Relaxed structures: InAs/AlSb on In0.875Al0.125As(001)

Each layer is strained to the substrate's lattice, and an alloy is one quasirandom cell.

A superlattice of the two layers (Al6As6In6Sb6), relaxed in r2SCAN:
24
Lattice="4.2667 0 0 0 4.2667 0 0 0 37.2957" pbc="T T T"
In 0 0 0.761
As 2.133 0 2.3
In 2.133 2.133 3.841
As 0 2.133 5.378
In 0 0 6.916
As 2.133 0 8.454
In 2.133 2.133 9.992
As 0 2.133 11.531
In 0 0 13.068
As 2.133 0 14.607
In 2.133 2.133 16.144
As 0 2.133 17.703
Al 0 0 19.016
Sb 2.133 0 20.584
Al 2.133 2.133 22.152
Sb 0 2.133 23.724
Al 0 0 25.296
Sb 2.133 0 26.868
Al 2.133 2.133 28.44
Sb 0 2.133 30.012
Al 0 0 31.584
Sb 2.133 0 33.156
Al 2.133 2.133 34.73
Sb 0 2.133 36.281
